Relaxed structures from a DFT study of Ge(OEt)4 adsorbed on bare Cu(111)

They can include metastable forms and reference structures, such as a clean host or a free molecule. Learned potentials proposed many of the starting structures, and made any amorphous part.

A slab (C8Cu108GeH20O4), relaxed in rev-vdW-DF2 with the first 54 atoms held:
141
Lattice="13.2553 0 0 -6.6277 11.4794 0 0 0 30.399" pbc="T T F"
Cu 2.946 0 5.066
Cu 7.364 0 5.066
Cu 11.783 0 5.066
Cu 0.737 1.276 5.066
Cu 5.155 1.276 5.066
Cu 9.574 1.276 5.066
Cu -1.473 2.551 5.066
Cu 2.946 2.551 5.066
Cu 7.364 2.551 5.066
Cu 0.737 3.826 5.066
Cu 5.155 3.826 5.066
Cu 9.574 3.826 5.066
Cu -1.473 5.102 5.066
Cu 2.946 5.102 5.066
Cu 7.364 5.102 5.066
Cu -3.682 6.378 5.066
Cu 0.737 6.378 5.066
Cu 5.155 6.378 5.066
Cu -1.473 7.654 5.066
Cu 2.946 7.654 5.066
Cu 7.364 7.654 5.066
Cu -3.682 8.928 5.066
Cu 0.737 8.928 5.066
Cu 5.155 8.928 5.066
Cu -5.891 10.204 5.066
Cu -1.473 10.204 5.066
Cu 2.946 10.204 5.066
Cu 1.473 0 7.15
Cu 5.891 0 7.15
Cu 10.309 0 7.15
Cu -0.737 1.276 7.15
Cu 3.682 1.276 7.15
Cu 8.1 1.276 7.15
Cu 1.473 2.551 7.15
Cu 5.891 2.551 7.15
Cu 10.309 2.551 7.15
Cu -0.737 3.826 7.15
Cu 3.682 3.826 7.15
Cu 8.1 3.826 7.15
Cu -2.946 5.102 7.15
Cu 1.473 5.102 7.15
Cu 5.891 5.102 7.15
Cu -0.737 6.378 7.15
Cu 3.682 6.378 7.15
Cu 8.1 6.378 7.15
Cu -2.946 7.654 7.15
Cu 1.473 7.654 7.15
Cu 5.891 7.654 7.15
Cu -5.155 8.928 7.15
Cu -0.737 8.928 7.15
Cu 3.682 8.928 7.15
Cu -2.946 10.204 7.15
Cu 1.473 10.204 7.15
Cu 5.891 10.204 7.15
Cu 2.197 1.254 9.208
Cu 6.619 1.255 9.218
Cu 11.035 1.255 9.21
Cu -0.002 2.545 9.239
Cu 4.415 2.534 9.207
Cu 8.827 2.527 9.212
Cu 2.187 3.812 9.234
Cu 6.622 3.807 9.215
Cu 11.042 3.819 9.238
Cu 4.413 5.084 9.211
Cu 8.825 5.082 9.209
Cu -2.21 6.35 9.234
Cu 2.199 6.362 9.211
Cu 6.618 6.361 9.217
Cu -0.009 7.638 9.21
Cu 4.408 7.635 9.219
Cu 8.824 7.643 9.206
Cu -2.223 8.914 9.212
Cu 2.199 8.911 9.219
Cu 6.614 8.912 9.219
Cu -4.433 10.188 9.216
Cu -0.012 10.186 9.219
Cu 4.405 10.184 9.22
Cu -2.219 11.462 9.219
Cu 2.198 11.458 9.219
Cu 6.612 11.459 9.211
Cu -0.017 5.073 9.27
Cu 2.955 2.503 11.243
Cu 9.531 6.367 11.242
Cu 0.722 1.224 11.269
Cu 5.147 1.244 11.289
Cu 9.554 1.243 11.287
Cu 7.345 2.52 11.29
Cu 11.758 2.499 11.264
Cu 5.144 3.799 11.28
Cu 9.535 3.789 11.264
Cu 2.949 5.09 11.261
Cu 7.342 5.075 11.285
Cu 0.734 6.379 11.269
Cu 5.144 6.353 11.29
Cu -1.484 7.648 11.266
Cu 2.935 7.633 11.294
Cu 7.341 7.631 11.288
Cu -3.7 8.906 11.283
Cu 0.723 8.911 11.293
Cu 5.137 8.902 11.293
Cu -1.488 10.181 11.293
Cu 2.93 10.177 11.295
Cu 7.346 10.173 11.292
Cu -3.696 11.446 11.287
Cu 5.137 11.445 11.29
Cu 0.723 11.451 11.293
Cu 0.736 3.793 11.378
Cu -1.506 5.078 11.377
H -3.075 6.545 13.542
H 2.405 2.437 13.581
O 0.863 3.787 13.659
O -1.694 5.032 13.665
H 3.384 4.749 13.922
H 8.948 4.401 14.058
H 1.323 6.603 14.223
H 10.267 2.143 14.26
C 1.994 3.14 14.329
C -2.72 5.846 14.322
H -0.542 1.649 14.408
H -0.221 7.42 14.557
H 10.546 0.46 14.75
C 3.044 4.136 14.773
Ge -0.41 4.413 14.765
C 9.396 5.009 14.86
C 0.637 6.912 15.034
C 10.661 1.508 15.068
H -2.252 6.449 15.118
H 1.621 2.541 15.176
H 3.919 3.594 15.165
C 12.125 1.798 15.332
H 8.613 5.676 15.255
H 1.677 8.739 15.463
H 2.663 4.799 15.563
H 9.728 4.344 15.669
O 0.173 5.748 15.771
O -0.93 3.135 15.864
H 10.059 1.669 15.974
C 1.341 7.839 16
H 12.529 1.117 16.097
H 2.218 7.349 16.445
H 0.663 8.146 16.809

A slab (C8Cu108GeH20O4), relaxed in vdW-DF2 with the first 54 atoms held:
141
Lattice="13.7917 0 0 -6.8958 11.9439 0 0 0 31.629" pbc="T T F"
Cu 3.065 0 5.271
Cu 7.662 0 5.271
Cu 12.259 0 5.271
Cu 0.766 1.327 5.271
Cu 5.363 1.327 5.271
Cu 9.961 1.327 5.271
Cu -1.533 2.655 5.271
Cu 3.065 2.655 5.271
Cu 7.662 2.655 5.271
Cu 0.767 3.981 5.271
Cu 5.363 3.981 5.271
Cu 9.961 3.981 5.271
Cu -1.533 5.308 5.271
Cu 3.065 5.308 5.271
Cu 7.662 5.308 5.271
Cu -3.831 6.636 5.271
Cu 0.766 6.636 5.271
Cu 5.363 6.636 5.271
Cu -1.533 7.963 5.271
Cu 3.065 7.963 5.271
Cu 7.662 7.963 5.271
Cu -3.831 9.289 5.271
Cu 0.767 9.289 5.271
Cu 5.363 9.289 5.271
Cu -6.13 10.617 5.271
Cu -1.533 10.617 5.271
Cu 3.065 10.617 5.271
Cu 1.533 0 7.439
Cu 6.13 0 7.439
Cu 10.726 0 7.439
Cu -0.766 1.327 7.439
Cu 3.831 1.327 7.439
Cu 8.428 1.327 7.439
Cu 1.533 2.655 7.439
Cu 6.13 2.655 7.439
Cu 10.726 2.655 7.439
Cu -0.766 3.981 7.439
Cu 3.831 3.981 7.439
Cu 8.428 3.981 7.439
Cu -3.065 5.308 7.439
Cu 1.533 5.308 7.439
Cu 6.13 5.308 7.439
Cu -0.767 6.636 7.439
Cu 3.831 6.636 7.439
Cu 8.428 6.636 7.439
Cu -3.065 7.963 7.439
Cu 1.533 7.963 7.439
Cu 6.13 7.963 7.439
Cu -5.363 9.289 7.439
Cu -0.767 9.289 7.439
Cu 3.831 9.289 7.439
Cu -3.065 10.617 7.439
Cu 1.533 10.617 7.439
Cu 6.13 10.617 7.439
Cu 2.28 1.294 9.579
Cu 6.881 1.296 9.589
Cu 11.476 1.296 9.579
Cu -0.008 2.637 9.609
Cu 4.588 2.626 9.577
Cu 9.178 2.619 9.58
Cu 2.27 3.955 9.602
Cu 6.884 3.951 9.585
Cu 11.484 3.962 9.606
Cu -0.022 5.27 9.637
Cu 4.587 5.28 9.579
Cu 9.177 5.279 9.577
Cu -2.305 6.598 9.603
Cu 2.282 6.611 9.579
Cu 6.881 6.609 9.587
Cu -0.016 7.937 9.58
Cu 4.581 7.935 9.59
Cu 9.176 7.943 9.576
Cu -2.317 9.264 9.584
Cu 2.281 9.262 9.59
Cu 6.877 9.263 9.59
Cu -4.617 10.591 9.588
Cu -0.018 10.588 9.591
Cu 4.578 10.587 9.591
Cu -2.315 11.915 9.589
Cu 2.281 11.911 9.59
Cu 6.875 11.914 9.583
Cu 0.743 1.265 11.736
Cu 9.932 1.28 11.747
Cu 3.063 2.593 11.703
Cu 12.226 2.587 11.722
Cu 5.344 3.938 11.741
Cu 9.912 3.928 11.716
Cu 3.06 5.283 11.712
Cu 7.632 5.266 11.746
Cu 0.754 6.622 11.73
Cu 9.912 6.609 11.701
Cu -1.553 7.938 11.731
Cu 7.632 7.925 11.75
Cu -3.857 9.252 11.746
Cu 5.345 1.281 11.75
Cu 7.634 2.608 11.752
Cu 0.755 3.935 11.829
Cu -1.571 5.266 11.825
Cu 5.345 6.596 11.75
Cu 3.045 7.927 11.755
Cu 5.337 9.248 11.755
Cu 0.743 9.255 11.758
Cu -1.557 10.577 11.755
Cu 3.04 10.575 11.758
Cu 7.636 10.572 11.754
Cu -3.855 11.896 11.751
Cu 0.743 11.9 11.755
Cu 5.338 11.895 11.752
H -3.259 6.546 14.222
H 2.53 2.765 14.269
O 0.891 4.003 14.356
O -1.766 5.138 14.362
H 3.359 5.145 14.554
H 9.448 4.316 14.725
H 11.065 2.139 14.82
C 2.1 3.44 15.014
C -2.877 5.888 15.006
H 1.167 6.964 14.995
H -0.3 1.712 15.314
H 11.313 0.49 15.404
C 3.099 4.523 15.414
H -0.408 7.669 15.395
Ge -0.43 4.582 15.477
C 9.818 4.962 15.524
C 11.363 1.546 15.689
H 4.016 4.051 15.779
H -2.475 6.514 15.807
C 0.484 7.197 15.82
H 1.797 2.843 15.877
H 8.981 5.566 15.889
C -1.007 1.887 16.131
H 2.7 5.159 16.206
H 10.177 4.339 16.345
H 1.437 9.052 16.352
H 10.651 1.724 16.497
O 0.095 5.956 16.518
O -0.892 3.274 16.621
C 1.157 8.113 16.836
H -0.703 1.271 16.981
H 2.057 7.647 17.24
H 0.479 8.334 17.662

The free adsorbate (C8GeH20O4), relaxed in rev-vdW-DF2:
33
C8GeH20O4
Ge 0.001 0 0.002
C -2.303 -1.723 -1.755
C -1.424 -2.298 -0.657
O -0.131 -1.667 -0.6
H -2.531 -0.664 -1.567
H -1.804 -1.8 -2.732
H -3.254 -2.274 -1.805
H -1.926 -2.218 0.322
H -1.216 -3.363 -0.846
C 0.741 0.707 -3.21
C 0.556 1.731 -2.105
O -0.411 1.313 -1.122
H 1.437 1.091 -3.97
H -0.219 0.484 -3.698
H 1.153 -0.234 -2.815
H 1.519 1.952 -1.616
H 0.159 2.674 -2.514
C 2.059 -1.135 2.417
C 2.461 -0.858 0.979
O 1.717 0.23 0.399
H 1.012 -1.465 2.48
H 2.174 -0.232 3.033
H 2.693 -1.929 2.841
H 3.515 -0.545 0.925
H 2.344 -1.766 0.363
C -0.498 2.153 2.546
C -1.591 1.424 1.785
O -1.173 0.123 1.33
H -0.149 1.552 3.398
H -0.878 3.112 2.928
H 0.365 2.363 1.896
H -2.457 1.233 2.44
H -1.939 2.028 0.931

The free adsorbate (C8GeH20O4), relaxed in vdW-DF2:
33
C8GeH20O4
Ge 0 0.002 0.002
C -2.31 -1.783 -1.858
C -1.479 -2.322 -0.692
O -0.159 -1.691 -0.608
H -2.549 -0.726 -1.719
H -1.769 -1.894 -2.799
H -3.25 -2.338 -1.931
H -2.009 -2.195 0.256
H -1.266 -3.384 -0.828
C 0.683 0.721 -3.315
C 0.579 1.734 -2.174
O -0.395 1.331 -1.155
H 1.357 1.102 -4.088
H -0.296 0.547 -3.765
H 1.076 -0.235 -2.962
H 1.554 1.897 -1.707
H 0.208 2.693 -2.542
C 2.127 -1.093 2.503
C 2.494 -0.887 1.032
O 1.745 0.213 0.418
H 1.087 -1.41 2.611
H 2.266 -0.169 3.067
H 2.765 -1.866 2.939
H 3.541 -0.593 0.933
H 2.336 -1.804 0.459
C -0.502 2.15 2.67
C -1.592 1.479 1.832
O -1.19 0.154 1.352
H -0.208 1.51 3.504
H -0.874 3.096 3.074
H 0.386 2.363 2.069
H -2.482 1.292 2.436
H -1.874 2.108 0.985

A slab (C8Cu108GeH20O4), relaxed in rev-vdW-DF2 with the first 54 atoms held:
141
Lattice="13.2553 0 0 -6.6277 11.4794 0 0 0 30.399" pbc="T T F"
Cu 2.946 0 5.066
Cu 7.364 0 5.066
Cu 11.783 0 5.066
Cu 0.737 1.276 5.066
Cu 5.155 1.276 5.066
Cu 9.574 1.276 5.066
Cu -1.473 2.551 5.066
Cu 2.946 2.551 5.066
Cu 7.364 2.551 5.066
Cu 0.737 3.826 5.066
Cu 5.155 3.826 5.066
Cu 9.574 3.826 5.066
Cu -1.473 5.102 5.066
Cu 2.946 5.102 5.066
Cu 7.364 5.102 5.066
Cu -3.682 6.378 5.066
Cu 0.737 6.378 5.066
Cu 5.155 6.378 5.066
Cu -1.473 7.654 5.066
Cu 2.946 7.654 5.066
Cu 7.364 7.654 5.066
Cu -3.682 8.928 5.066
Cu 0.737 8.928 5.066
Cu 5.155 8.928 5.066
Cu -5.891 10.204 5.066
Cu -1.473 10.204 5.066
Cu 2.946 10.204 5.066
Cu 1.473 0 7.15
Cu 5.891 0 7.15
Cu 10.309 0 7.15
Cu -0.737 1.276 7.15
Cu 3.682 1.276 7.15
Cu 8.1 1.276 7.15
Cu 1.473 2.551 7.15
Cu 5.891 2.551 7.15
Cu 10.309 2.551 7.15
Cu -0.737 3.826 7.15
Cu 3.682 3.826 7.15
Cu 8.1 3.826 7.15
Cu -2.946 5.102 7.15
Cu 1.473 5.102 7.15
Cu 5.891 5.102 7.15
Cu -0.737 6.378 7.15
Cu 3.682 6.378 7.15
Cu 8.1 6.378 7.15
Cu -2.946 7.654 7.15
Cu 1.473 7.654 7.15
Cu 5.891 7.654 7.15
Cu -5.155 8.928 7.15
Cu -0.737 8.928 7.15
Cu 3.682 8.928 7.15
Cu -2.946 10.204 7.15
Cu 1.473 10.204 7.15
Cu 5.891 10.204 7.15
Cu 2.204 1.266 9.206
Cu 6.619 1.253 9.207
Cu 11.031 1.271 9.23
Cu -0.03 2.533 9.243
Cu 4.413 2.537 9.213
Cu 8.836 2.539 9.233
Cu 2.209 3.81 9.202
Cu 6.619 3.811 9.208
Cu -0.022 5.082 9.236
Cu 4.416 5.087 9.214
Cu 8.832 5.074 9.238
Cu 2.206 6.357 9.204
Cu 6.622 6.367 9.217
Cu -0.03 7.632 9.245
Cu 4.412 7.636 9.214
Cu 8.825 7.627 9.208
Cu -2.222 8.895 9.233
Cu 2.197 8.9 9.202
Cu 6.618 8.916 9.212
Cu -4.431 10.195 9.204
Cu -0.011 10.178 9.203
Cu 4.404 10.185 9.207
Cu -2.223 11.468 9.202
Cu 2.203 11.468 9.229
Cu 6.62 11.466 9.207
Cu 11.034 3.82 9.283
Cu -2.21 6.358 9.282
Cu -3.735 8.93 11.245
Cu -1.489 10.231 11.245
Cu 5.168 11.404 11.248
Cu 0.757 1.225 11.279
Cu 9.5 1.151 11.294
Cu 5.129 1.258 11.287
Cu 2.948 2.518 11.284
Cu 7.286 2.525 11.257
Cu 0.788 3.78 11.261
Cu 5.122 3.805 11.295
Cu 9.48 3.865 11.346
Cu 2.947 5.075 11.283
Cu 7.286 5.082 11.286
Cu 0.782 6.368 11.26
Cu 5.128 6.356 11.291
Cu 9.479 6.37 11.278
Cu 2.945 7.626 11.287
Cu 7.312 7.645 11.284
Cu 0.752 8.922 11.275
Cu 5.135 8.895 11.287
Cu 2.935 10.146 11.275
Cu 7.35 10.178 11.292
Cu 0.695 11.442 11.28
Cu -3.697 11.459 11.277
Cu -1.388 2.487 11.352
Cu -1.388 5.069 11.368
Cu -1.455 7.719 11.38
O 10.251 2.467 12.591
Ge -2.936 6.364 13.443
O -1.538 5.105 13.486
O -1.731 7.801 13.544
H 0.635 3.538 13.736
H -1.536 9.834 13.768
C 10.097 2.34 14.019
H 0.264 6.037 13.988
H 10.354 0.188 14.091
H 9.015 2.303 14.239
H -3.128 9.202 14.246
H 11.866 1.118 14.282
H 7.45 7.82 14.311
C -2.041 8.996 14.286
C -0.44 5.297 14.411
H 7.883 5.351 14.353
C 10.794 1.096 14.534
H 10.514 3.251 14.478
C 0.257 3.98 14.675
H -0.418 3.254 15.149
O 9.604 6.304 15.106
C 8.204 5.991 15.201
C 7.356 7.249 15.25
H 1.122 4.14 15.337
H -0.845 5.717 15.347
H 6.293 6.996 15.383
H 10.696 1.029 15.629
H -0.475 8.689 15.743
C -1.557 8.883 15.719
H 8.079 5.394 16.12
H 7.671 7.896 16.081
H -2.079 8.068 16.239
H -1.753 9.824 16.256

A slab (C8Cu108GeH20O4), relaxed in vdW-DF2 with the first 54 atoms held:
141
Lattice="13.7917 0 0 -6.8958 11.9439 0 0 0 31.629" pbc="T T F"
Cu 3.065 0 5.271
Cu 7.662 0 5.271
Cu 12.259 0 5.271
Cu 0.766 1.327 5.271
Cu 5.363 1.327 5.271
Cu 9.961 1.327 5.271
Cu -1.533 2.655 5.271
Cu 3.065 2.655 5.271
Cu 7.662 2.655 5.271
Cu 0.767 3.981 5.271
Cu 5.363 3.981 5.271
Cu 9.961 3.981 5.271
Cu -1.533 5.308 5.271
Cu 3.065 5.308 5.271
Cu 7.662 5.308 5.271
Cu -3.831 6.636 5.271
Cu 0.766 6.636 5.271
Cu 5.363 6.636 5.271
Cu -1.533 7.963 5.271
Cu 3.065 7.963 5.271
Cu 7.662 7.963 5.271
Cu -3.831 9.289 5.271
Cu 0.767 9.289 5.271
Cu 5.363 9.289 5.271
Cu -6.13 10.617 5.271
Cu -1.533 10.617 5.271
Cu 3.065 10.617 5.271
Cu 1.533 0 7.439
Cu 6.13 0 7.439
Cu 10.726 0 7.439
Cu -0.766 1.327 7.439
Cu 3.831 1.327 7.439
Cu 8.428 1.327 7.439
Cu 1.533 2.655 7.439
Cu 6.13 2.655 7.439
Cu 10.726 2.655 7.439
Cu -0.766 3.981 7.439
Cu 3.831 3.981 7.439
Cu 8.428 3.981 7.439
Cu -3.065 5.308 7.439
Cu 1.533 5.308 7.439
Cu 6.13 5.308 7.439
Cu -0.767 6.636 7.439
Cu 3.831 6.636 7.439
Cu 8.428 6.636 7.439
Cu -3.065 7.963 7.439
Cu 1.533 7.963 7.439
Cu 6.13 7.963 7.439
Cu -5.363 9.289 7.439
Cu -0.767 9.289 7.439
Cu 3.831 9.289 7.439
Cu -3.065 10.617 7.439
Cu 1.533 10.617 7.439
Cu 6.13 10.617 7.439
Cu 2.289 1.312 9.571
Cu 6.88 1.292 9.571
Cu 11.469 1.321 9.613
Cu -0.045 2.626 9.618
Cu 4.588 2.634 9.58
Cu 9.191 2.628 9.603
Cu 2.297 3.958 9.563
Cu 6.882 3.957 9.567
Cu -0.04 5.28 9.616
Cu 4.593 5.286 9.582
Cu 9.195 5.276 9.631
Cu 2.293 6.604 9.564
Cu 6.883 6.618 9.578
Cu -0.043 7.931 9.62
Cu 4.589 7.938 9.582
Cu 9.186 7.914 9.595
Cu -2.315 9.24 9.604
Cu 2.286 9.249 9.562
Cu 6.884 9.271 9.574
Cu -4.614 10.601 9.564
Cu -0.016 10.58 9.565
Cu 4.58 10.589 9.569
Cu -2.321 11.928 9.562
Cu 2.29 11.923 9.603
Cu 6.888 11.923 9.569
Cu 11.478 3.97 9.683
Cu -2.309 6.605 9.722
Cu 0.795 1.251 11.739
Cu 3.066 2.601 11.746
Cu 7.54 2.612 11.7
Cu 0.84 3.907 11.707
Cu 3.064 5.266 11.743
Cu 7.542 5.271 11.734
Cu 0.835 6.618 11.705
Cu 3.068 7.919 11.748
Cu 7.58 7.946 11.736
Cu -3.902 9.292 11.683
Cu 0.807 9.285 11.722
Cu 3.062 10.531 11.732
Cu -1.561 10.664 11.684
Cu 5.389 11.834 11.688
Cu -3.855 11.91 11.738
Cu 0.704 11.892 11.739
Cu 9.85 1.133 11.765
Cu 5.32 1.301 11.752
Cu -1.392 2.559 11.842
Cu 5.309 3.947 11.761
Cu 9.803 4.016 11.789
Cu 5.322 6.601 11.755
Cu 9.811 6.611 11.807
Cu -1.47 8.081 11.846
Cu 5.337 9.239 11.752
Cu 7.645 10.573 11.755
Cu -1.399 5.252 11.861
O 10.65 2.557 13.015
O -1.631 5.353 14.007
O -1.873 8.139 13.972
Ge -3.086 6.648 14.099
H 0.438 3.614 14.395
H -2.009 10.169 14.415
C 10.473 2.504 14.471
H 0.244 6.146 14.509
H 10.708 0.351 14.687
H 9.395 2.491 14.673
H 0.401 9.445 14.664
H 12.217 1.267 14.855
H 10.895 3.423 14.882
C -1.745 9.239 14.932
C -0.514 5.491 14.953
C 11.147 1.274 15.077
H 7.779 7.573 15.233
C 0.084 4.128 15.294
C -0.319 9.315 15.477
H -2.464 9.075 15.738
H -0.649 3.489 15.791
H 8.748 5.319 15.801
H -0.895 5.973 15.857
O -3.456 6.706 15.918
H 0.938 4.259 15.965
H -0.061 8.407 16.027
H 11.022 1.28 16.164
H -0.227 10.169 16.155
C 7.954 7.286 16.274
C 9.041 6.211 16.371
H 7.011 6.912 16.684
H 8.249 8.176 16.832
H 9.187 5.903 17.409
